Relaxed crystal structures

CeIrPH (P4/nmm), relaxed in r2SCAN:
{"group": "P4/nmm", "origin": 2, "cell": {"a": 3.931, "c": 8.185}, "sites": [["Ce", "2c", 0.25, 0.25, 0.3246], ["Ir", "2a", 0.75, 0.25, 0], ["P", "2c", 0.25, 0.25, 0.8343], ["H", "2b", 0.75, 0.25, 0.5]]}
